Relaxed crystal structures

TbSnGe (Cmcm), relaxed in r2SCAN:
{"group": "Cmcm", "cell": {"a": 4.249, "b": 16.724, "c": 4.033}, "sites": [["Tb", "4c", 0, 0.0959, 0.25], ["Sn", "4c", 0, 0.7441, 0.25], ["Ge", "4c", 0, 0.4503, 0.25]]}

Ce2AlGe6 (C2/m), relaxed in r2SCAN:
{"group": "C2/m", "cell": {"a": 8.447, "b": 8.643, "c": 10.734, "beta": 101.83}, "sites": [["Ce", "8j", 0.0863, 0.2477, 0.3352], ["Al", "4i", 0.1985, 0, 0.8021], ["Ge", "4i", 0.0691, 0, 0.1136], ["Ge", "4i", 0.1459, 0, 0.5616], ["Ge", "4i", 0.3638, 0, 0.4198], ["Ge", "4i", 0.4906, 0, 0.1141], ["Ge", "8j", 0.2198, 0.2878, 0.8862]]}

Nd2AlGe6 (C2/m), relaxed in r2SCAN:
{"group": "C2/m", "cell": {"a": 8.342, "b": 8.725, "c": 10.712, "beta": 101.71}, "sites": [["Nd", "8j", 0.0873, 0.2474, 0.3365], ["Al", "4i", 0.1988, 0, 0.8044], ["Ge", "4i", 0.0706, 0, 0.1137], ["Ge", "4i", 0.1457, 0, 0.5627], ["Ge", "4i", 0.3631, 0, 0.418], ["Ge", "4i", 0.4898, 0, 0.1143], ["Ge", "8j", 0.2191, 0.288, 0.8859]]}

Nd2AlGe2As4 (C2/m), relaxed in r2SCAN:
{"group": "C2/m", "cell": {"a": 8.128, "b": 8.485, "c": 12.078, "beta": 90.23}, "sites": [["Nd", "8j", 0.1252, 0.2487, 0.3517], ["Al", "4i", 0.1235, 0, 0.7754], ["As", "4i", 0.1577, 0, 0.1445], ["Ge", "4i", 0.1277, 0, 0.5601], ["Ge", "4i", 0.3767, 0, 0.4343], ["As", "4i", 0.5907, 0, 0.1511], ["As", "8j", 0.126, 0.2795, 0.8542]]}
